Relaxed structures: amorphous Zr41La32Al27 oxide

A learned potential made each cell by melting and quenching, and DFT then relaxed it at 0 K.

A cell of the glass, with its volume free (Al10La12O63Zr15), relaxed in r2SCAN+rVV10:
100
Lattice="11.105 0 0 0 11.105 0 0 0 11.105" pbc="T T T"
O 2.729 3.185 0.201
O 7.764 0.098 0.267
O 9.484 6.121 0.724
O 10.343 9.191 0.676
O 0.353 1.074 0.963
O 8.082 8.376 1.02
Al 6.626 7.433 1.115
La 2.06 5.349 1.306
O 4.205 0.45 1.384
Zr 4.241 2.479 1.445
O 4.483 4.783 1.474
O 1.965 9.749 1.476
O 0.507 7.121 1.634
Al 9.871 7.69 1.57
O 9.444 2.705 1.724
Zr 8.584 4.545 1.798
O 5.447 8.56 1.756
O 6.936 5.932 1.962
O 3.101 7.391 2.302
Al 1.576 8.256 2.341
O 2.417 2.048 2.498
La 7.068 10.341 2.537
Zr 2.746 0.036 2.887
Zr 10.516 1.327 2.909
Al 5.561 4.798 2.922
O 9.397 10.825 3.044
O 7.116 3.853 3.232
O 9.41 8.009 3.285
O 4.578 3.251 3.399
O 9.747 5.048 3.473
O 6.383 1.058 3.607
O 1.982 5 3.661
Zr 4.573 7.982 3.676
O 4.132 10.092 3.798
O 0.68 11.078 3.936
O 1.063 8.562 3.95
O 5.384 6.122 4.059
Al 7.343 2.383 4.197
Zr 2.677 3.23 4.249
O 6.5 8.583 4.198
O 9.09 2.101 4.386
O 0.572 2.529 4.397
Zr 10.358 9.425 4.49
La 7.926 6.526 4.552
O 2.776 1.096 4.83
Zr 10.131 3.858 5.07
La 1.469 6.659 5.321
O 3.555 7.937 5.466
O 8.289 10.02 5.532
La 4.899 0.904 5.603
O 8.436 4.642 5.829
Al 6.827 9.127 5.828
O 6.891 2.17 5.91
O 10.523 7.858 5.903
Zr 1.038 0.914 5.981
O 3.605 3.353 5.984
O 0.333 4.767 6.305
O 10.77 10.57 6.345
O 5.439 9.902 6.57
O 7.219 7.637 6.664
La 8.736 0.729 6.826
O 10.542 2.23 6.769
O 2.317 10.559 7.096
Zr 3.666 8.874 7.265
La 7.179 3.796 7.598
O 2.025 7.399 7.644
O 1.834 2.017 7.66
Al 3.518 3.239 7.732
La 10.994 8.603 8.021
O 4.247 1.544 8.098
Zr 0.365 3.647 8.098
O 4.984 4.078 8.334
O 2.304 4.479 8.329
O 4.747 7.685 8.424
Al 2.836 0.487 8.5
O 9.453 3.997 8.608
Zr 6.756 7.687 8.634
O 7.611 1.625 8.704
O 7.371 5.767 8.924
Al 1.974 6.122 8.92
O 3.944 10.199 9.112
O 0.197 5.9 9.163
O 7.067 9.632 9.197
O 9.023 7.781 9.321
O 10.158 10.634 9.551
La 5.782 0.61 9.806
Zr 9.28 5.688 9.793
O 1.509 8.939 9.848
O 1.971 0.68 10.045
O 0.235 2.955 10.065
La 5.331 4.896 10.384
O 2.962 6.335 10.38
La 9.148 2.082 10.518
Zr 8.649 9.594 10.527
O 5.955 7.228 10.638
La 3.794 8.513 10.829
O 8.141 4.172 10.925
Zr 0.679 10.314 10.945
Al 1.427 2.075 10.971
O 5.611 2.575 11.087

A cell of the glass, with its volume free (Al10La12O63Zr15), relaxed in r2SCAN+rVV10:
100
Lattice="10.9765 0 0 0 10.9765 0 0 0 10.9765" pbc="T T T"
O 9.893 0.304 0.06
Zr 4.225 1.098 0.138
O 4.412 3.197 0.058
O 7.401 3.488 0.204
La 6.152 5.309 0.301
O 2.129 6.451 0.326
O 1.066 8.984 0.376
O 10.127 3.284 0.608
La 10.537 7.411 0.618
Zr 3.011 8.603 0.567
O 5.124 9.102 0.577
La 8.093 1.402 1.118
O 2.393 1.593 1.138
La 0.667 10.915 1.766
Al 5.72 10.023 1.88
O 7.434 10.287 2.026
O 5.011 0.675 2.089
O 1.592 4.08 2.075
O 3.855 7.34 2.248
Zr 2.143 6.016 2.393
O 2.592 9.597 2.378
O 7.355 7.595 2.479
O 10.097 9.03 2.464
O 5.846 5.065 2.685
O 0.178 6.431 2.806
O 9.831 1.316 2.994
La 3.468 2.691 3.017
Al 8.365 9.011 2.962
O 6.912 2.261 3.141
La 10.531 3.519 3.179
Zr 5.709 7.023 3.45
O 5.309 9.25 3.402
O 8.437 4.694 3.48
Al 6.841 3.93 3.63
O 3.345 5.1 3.717
Al 3.476 8.733 3.664
O 1.797 1.571 3.955
O 2.029 7.468 4.154
Zr 0.114 8.206 4.206
Zr 6.32 0.538 4.307
O 9.143 7.707 4.404
O 8.197 10.15 4.379
Al 8.451 6.11 4.545
O 0.429 10.282 4.584
O 3.237 9.957 4.949
Al 1.982 0.189 5.033
Zr 9.662 0.563 5.038
O 4.814 1.754 4.98
O 4.33 7.545 4.993
O 6.872 6.688 5.108
O 6.321 4.036 5.367
O 10.357 2.427 5.549
Zr 2.851 5.913 5.521
O 7.687 1.392 5.593
O 9.26 5.287 5.86
Al 4.903 3.171 6.002
O 3.356 3.955 6.002
O 5.909 10.38 6.01
O 1.013 5.323 6.067
O 0.008 7.975 6.322
La 7.917 8.928 6.453
Zr 4.311 9.108 6.57
O 2.139 0.823 6.66
La 8.457 3.239 6.733
O 9.498 10.708 6.891
La 1.323 2.974 7.039
Zr 10.465 6.026 7.297
O 3.584 6.548 7.291
La 6.079 5.863 7.454
O 5.855 8.151 7.53
O 2.461 9.16 7.452
O 5.281 3.193 7.726
Al 0.866 8.577 7.747
O 8.691 7.056 7.796
La 6.239 0.97 8.106
O 10.416 4.233 8.301
O 4.553 10.288 8.285
O 7.596 4.524 8.54
Zr 2.316 0.071 8.607
O 0.901 7.006 8.632
O 0.428 9.977 8.689
O 7.508 9.974 8.68
O 8.594 1.839 8.949
O 2.484 4.202 8.949
O 1.014 1.61 9.022
O 3.719 1.697 9.123
Al 4.175 3.487 9.205
Zr 2.862 6.283 9.172
Zr 9.53 10.676 9.176
O 4.723 5.242 9.416
Al 8.394 7.286 9.503
Zr 5.722 9.11 9.581
O 3.876 7.91 9.737
Zr 8.939 3.83 9.922
O 6.7 7.293 9.894
O 9.335 8.669 10.012
O 6.021 0.359 10.402
O 9.017 5.9 10.444
O 3.024 10.498 10.516
La 1.34 3.135 10.769

A cell of the glass, with its volume free (Al10La12O63Zr15), relaxed in r2SCAN+rVV10:
100
Lattice="10.9656 0 0 0 10.9656 0 0 0 10.9656" pbc="T T T"
Zr 2.738 3.963 0.037
Al 8.523 10.171 0.047
O 4.427 5.188 0.061
O 4.965 1.257 0.168
O 10.259 7.12 0.442
Al 5.719 8.234 0.412
O 2.697 10.448 0.377
O 10.32 10.455 0.531
Al 6.021 0.07 0.966
O 9.885 2.592 1.114
O 6.928 4.25 1.135
O 7.637 0.719 1.298
Al 5.58 5.314 1.398
O 1.609 8.237 1.422
Al 3.283 9.026 1.392
Zr 3.169 1.041 1.629
La 10.388 4.889 1.61
O 8.39 9.068 1.556
O 2.092 5.426 1.729
O 6.217 7.002 1.746
O 5.152 9.676 1.747
O 3.197 3.061 1.846
Zr 10.253 0.892 2.017
Zr 10.448 8.387 2.022
O 1.217 1.107 2.515
Al 7.497 7.916 2.572
Al 2.168 6.946 2.734
O 3.714 7.859 2.809
La 7.189 2.772 2.861
O 4.911 4.76 2.947
O 2.91 10.229 2.888
O 4.871 1.162 2.976
O 8.97 7.106 3.002
O 0.446 7.001 3.216
Zr 2.644 4.157 3.421
O 9.02 4.105 3.52
O 10.656 9.986 3.454
O 9.107 1.362 3.667
O 0.651 4.003 3.745
O 6.586 8.55 3.936
Zr 4.652 9.593 3.981
O 2.721 6.01 4.311
Zr 1.453 10.799 4.314
La 5.26 6.381 4.475
Zr 10.171 2.889 4.751
O 0.851 1.582 5.007
O 3.322 3.05 4.97
La 9.996 6.296 4.972
La 8.237 10.346 4.981
Zr 4.845 1.565 5.079
O 6.557 2.657 5.053
O 6.015 10.806 5.102
O 3.442 10.931 5.229
O 3.961 8.285 5.474
O 7.231 5.907 5.577
O 0.827 7.651 6.076
O 8.846 8.084 6.125
O 9.697 4.242 6.178
O 9.693 1.386 6.337
Zr 2.539 6.738 6.315
O 1.078 10.428 6.353
O 4.328 5.275 6.653
Al 0.493 1.12 6.788
Al 7.528 7.127 6.799
La 7.308 3.826 6.911
O 4.577 2.139 7.03
Zr 2.992 3.574 7.004
O 1.618 5.111 7.013
O 8.293 10.511 7.303
O 1.251 2.589 7.4
O 6.294 8.182 7.496
La 3.445 9.754 7.466
La 10.531 8.963 7.655
Al 9.109 0.991 8.102
O 7.786 5.968 8.138
O 3.202 7.366 8.168
O 8.879 2.739 8.405
La 10.746 4.325 8.401
O 5.402 10.879 8.429
O 10.812 0.534 8.491
O 2.867 0.692 8.686
O 10.453 6.795 8.673
Zr 6.997 9.705 8.653
La 5.106 6.058 8.898
O 6.163 3.188 8.981
Zr 4.698 1.764 9.083
O 3.468 3.561 9.055
O 1.437 9.317 9.104
O 8.788 8.89 9.606
O 8.242 0.46 9.65
Zr 1.402 0.247 9.926
Zr 8.772 6.756 9.894
O 6.673 7.222 10.211
La 1.645 7.268 10.195
O 1.152 4.879 10.294
O 9.198 4.844 10.408
La 7.923 2.786 10.521
O 6.576 9.774 10.743
O 2.004 1.979 10.909
O 4.015 8.069 10.947

A cell of the glass, with its volume free (Al10La12O65Zr16), relaxed in r2SCAN+rVV10:
103
Lattice="11.0735 0 0 0 11.0735 0 0 0 11.0735" pbc="T T T"
La 6.431 8.157 0.055
O 7.438 10.242 0.213
La 4.486 0.516 0.486
O 7.4 6.1 0.499
Zr 4.085 4.208 0.573
O 2.874 6.178 0.646
O 6.861 1.566 0.792
O 9.611 4.525 1.027
O 1.847 3.932 1.086
O 0.525 1.543 1.284
Zr 7.972 3.474 1.461
O 5.91 4.088 1.475
Zr 3.491 8.198 1.493
O 2.541 9.961 1.597
O 9.636 10.619 1.619
O 5.073 9.522 1.705
O 0.458 6.357 1.912
La 9.076 6.883 1.889
Zr 0.617 10.578 1.924
Zr 7.729 0.034 2.11
O 3.304 1.712 2.093
Al 2.111 5.478 2.217
O 5.187 7.135 2.25
O 7.646 8.852 2.451
O 3.802 4.725 2.644
O 8.615 1.89 2.672
Zr 1.411 2.532 2.777
O 2.506 7.143 3.044
O 7.842 4.788 3.055
O 0.159 8.954 3.117
Zr 5.835 5.379 3.213
Al 0.69 7.301 3.467
Zr 5.98 8.656 3.524
O 6.075 11.012 3.525
O 1.23 0.505 3.584
O 1.541 4.562 3.708
La 3.521 0.272 3.952
O 10.751 2.62 4.131
O 10.08 6.842 4.108
O 8.653 10.814 4.208
O 6.786 6.916 4.309
Al 9.398 1.431 4.351
O 3.877 9.016 4.409
O 2.718 2.366 4.679
O 5.514 3.852 4.679
Zr 3.434 4.27 4.714
La 9.619 4.665 4.65
O 4.312 6.147 4.827
Al 3.108 7.467 4.875
O 7.89 2.063 5.17
O 1.342 7.348 5.162
La 10.049 8.968 5.303
Zr 6.959 0.164 5.389
O 6.033 9.297 5.621
O 10.163 0.829 5.976
La 1.018 2.267 6.332
O 7.895 4.778 6.332
O 5.542 1.33 6.355
Zr 6.62 3.199 6.362
Al 4.287 9.347 6.366
O 2.6 4.497 6.541
O 3.177 10.824 6.508
O 8.507 7.747 6.617
O 10.638 4.23 6.733
La 6.441 6.757 6.659
O 3.524 7.798 6.691
O 7.791 10.796 7.218
La 1.24 6.339 7.323
O 11.028 8.312 7.355
O 5.239 4.112 7.571
Zr 9.482 0.788 7.925
O 8.205 2.529 7.86
O 5.015 9.885 7.923
Zr 4.183 0.787 8.012
O 2.905 2.373 7.986
Al 3.541 4.024 8.008
Zr 9.243 4.333 8.247
O 0.424 0.948 8.291
Al 6.645 10.216 8.432
Zr 9.217 7.836 8.499
O 10.307 6.108 8.742
O 9.785 9.917 8.692
O 7.697 5.863 8.766
O 7.24 8.659 8.933
La 1.408 9.628 8.855
O 6.084 0.73 9.241
O 2.754 5.024 9.222
O 1.821 7.393 9.423
O 10.698 3.554 9.456
O 3.086 0.154 9.613
O 8.89 0.991 9.942
Al 3.353 6.593 10.018
Al 7.305 1.768 10.111
La 1.341 1.984 10.224
Al 6.811 5.202 10.167
O 7.471 3.551 10.283
O 5.057 5.601 10.255
O 3.969 2.613 10.544
O 4.096 8.147 10.603
O 9.391 8.072 10.712
Zr 9.432 10.137 10.718
La 0.34 5.44 10.768
O 0.443 10.376 10.842

A cell of the glass, with its volume free (Al10La12O63Zr15), relaxed in r2SCAN+rVV10:
100
Lattice="11.1336 0 0 0 11.1336 0 0 0 11.1336" pbc="T T T"
O 4.259 2.851 0.036
Al 0.216 4.356 0.091
O 6.989 2.217 0.197
O 0.652 9.788 0.209
Al 6.096 0.716 0.48
Al 0.601 1.281 0.537
O 8.805 4.311 0.527
O 10.987 5.983 0.632
Al 5.219 6.933 0.608
Al 2.183 9.217 0.83
O 0.048 2.909 0.984
Zr 3.721 4.531 0.967
La 9.687 10.299 0.961
Al 3.439 1.67 1.118
O 5.734 5.283 1.11
O 1.95 7.515 1.164
Zr 9.088 6.183 1.34
O 8.395 8.235 1.348
O 7.18 10.893 1.498
O 4.715 0.615 1.569
Zr 7.231 3.547 1.741
O 5.009 7.731 2.114
O 0.19 0.68 2.177
O 2.91 2.919 2.233
O 2.646 9.98 2.339
O 8.549 2.054 2.471
O 7.942 5.196 2.833
O 3.269 5.39 2.81
O 10.992 9.126 2.825
Al 7.722 0.559 2.981
Zr 10.676 2.538 3.05
O 5.773 3.451 3.095
La 5.068 9.803 3.086
O 9.918 6.757 3.18
La 1.171 6.997 3.166
O 0.389 4.499 3.366
La 5.733 5.897 3.641
O 8.977 10.639 3.554
Zr 9.048 8.604 3.7
Zr 1.159 10.383 3.819
Zr 2.282 3.968 3.99
O 7.109 8.205 3.995
O 1.192 2.189 4.145
O 6.485 0.536 4.182
O 9.653 2.94 4.709
O 1.569 8.663 4.807
La 9.431 5.194 4.997
O 2.874 0.141 5.081
La 5.28 2.25 5.118
O 0.102 0.22 5.35
O 4.746 9.084 5.296
O 4.91 4.766 5.542
O 2.14 5.611 5.48
O 9.692 8.104 5.53
O 2.986 2.999 5.689
O 7.355 5.856 5.73
La 8.971 1.197 6.123
Zr 1.478 1.522 6.125
O 7.209 3.01 6.156
La 6.624 8.038 6.298
Zr 3.864 10.289 6.618
La 1.097 7.506 6.826
O 8.029 10.019 6.885
Zr 3.426 4.904 7.019
O 10.733 5.299 7.141
Al 9.389 8.923 7.085
O 5.209 0.593 7.214
O 10.971 2.318 7.235
Zr 6.589 4.609 7.165
O 10.911 9.453 7.641
O 2.429 0.576 7.713
O 5.225 6.42 7.682
O 2.823 8.927 7.712
O 4.899 3.682 7.927
Al 0.354 3.869 7.934
O 8.668 7.516 7.863
O 2.09 3.655 8.022
O 5.426 9.214 8.037
O 7.991 1.221 8.294
O 2.675 6.409 8.413
O 8.138 4.579 8.495
Zr 6.807 10.769 8.567
Zr 9.531 6.085 8.885
Zr 4.27 7.77 8.944
La 3.94 1.947 8.992
O 0.191 7.146 9.235
La 1.113 10.342 9.173
O 10.767 4.177 9.554
La 8.863 2.579 9.903
O 5.544 0.328 10
O 8.02 9.789 9.983
O 2.862 8.773 10.324
O 10.517 0.845 10.474
Zr 1.731 6.7 10.456
O 8.503 6.767 10.503
O 5.944 7.915 10.501
O 3.89 6.317 10.752
Al 7.641 8.282 10.772
O 1.94 4.711 11.043
O 2.233 1.076 11.094

A cell of the glass, with its volume free (Al10La12O63Zr15), relaxed in r2SCAN+rVV10:
100
Lattice="11.1735 0 0 0 11.1735 0 0 0 11.1735" pbc="T T T"
Al 5.964 3.992 0.409
Al 2.704 4.634 0.421
Al 10.773 3.566 0.54
O 5.84 0.066 0.577
O 0.226 1.94 0.572
O 0.908 4.721 0.667
O 9.666 7.084 0.907
O 2.856 2.911 0.977
O 6.886 5.378 0.959
Zr 0.65 6.745 1.038
O 2.792 6.393 1.05
O 6.725 2.636 1.215
O 6.88 7.971 1.172
O 1.273 8.654 1.206
O 9.058 9.757 1.247
O 2.206 11.053 1.245
O 4.521 4.67 1.273
Zr 5.208 6.771 1.324
O 4.004 8.791 1.312
Zr 8.718 5.452 1.692
Zr 1.603 1.584 2.093
O 9.902 3.792 2.111
La 6.113 9.838 2.323
Zr 2.52 9.408 2.677
O 3.852 1.497 2.77
Zr 9.502 8.47 2.791
Zr 3.824 3.509 2.939
Al 6.729 2.316 2.977
O 11.11 6.846 2.98
O 10.909 1.143 3.126
O 8.403 6.639 3.211
O 5.217 7.177 3.319
O 1.862 3.111 3.435
Al 10.004 2.645 3.453
O 6.189 0.754 3.634
O 8.336 2.21 3.628
O 5.788 3.618 3.696
O 11.101 9.368 3.783
O 4.27 9.844 3.777
O 8.049 9.347 3.926
O 1.983 11.164 3.877
O 2.453 7.767 4.127
Al 0.25 11.04 4.272
O 3.586 5.022 4.355
Al 3.895 6.777 4.439
Zr 4.195 0.523 4.506
O 10.612 3.399 4.859
Zr 0.494 7.182 4.977
La 7.097 7.362 5.106
La 8.13 0.366 5.183
O 4.071 2.528 5.403
O 9.711 7.227 5.6
O 10.657 0.283 5.749
La 1.642 3.233 5.729
Zr 5.248 4.385 5.717
O 7.136 5.171 5.896
O 0.918 5.488 5.923
O 4.885 6.623 5.902
O 5.975 0.081 6.235
O 3.203 0.373 6.35
La 9.494 4.583 6.414
O 0.939 8.12 6.767
O 8.688 2.093 6.861
O 5.986 2.952 7.038
O 8.591 10.514 7.319
Zr 4.718 1.327 7.382
O 6.743 8.324 7.371
O 0.262 2.74 7.548
O 3.998 4.662 7.486
La 2.476 9.734 7.641
Zr 10.37 1.07 7.712
La 9.96 8.572 7.677
Al 7.436 2.659 7.973
Zr 6.694 10.215 8.045
La 1.535 5.992 8.245
O 10.274 5.924 8.325
O 0.386 10.604 8.305
La 5.528 6.584 8.438
O 8.185 4.119 8.517
O 3.293 7.65 8.579
O 4.706 10.738 8.557
O 6.77 1.267 8.859
O 3.674 2.117 8.935
Al 4.051 3.816 9.045
Al 9.009 5.35 9.428
O 9.751 0.95 9.652
O 7.931 6.741 9.658
O 5.56 4.029 9.907
O 2.837 4.74 9.868
O 10.013 8.873 9.935
O 7.338 9.838 9.915
O 2.495 9.918 10.026
O 1.154 7.177 10.225
O 4.879 7.18 10.555
Zr 2.973 8.043 10.647
La 0.188 10.561 10.715
La 3.927 0.541 10.792
La 7.847 0.857 10.918
O 9.522 4.542 10.917
Zr 8.304 8.349 10.852
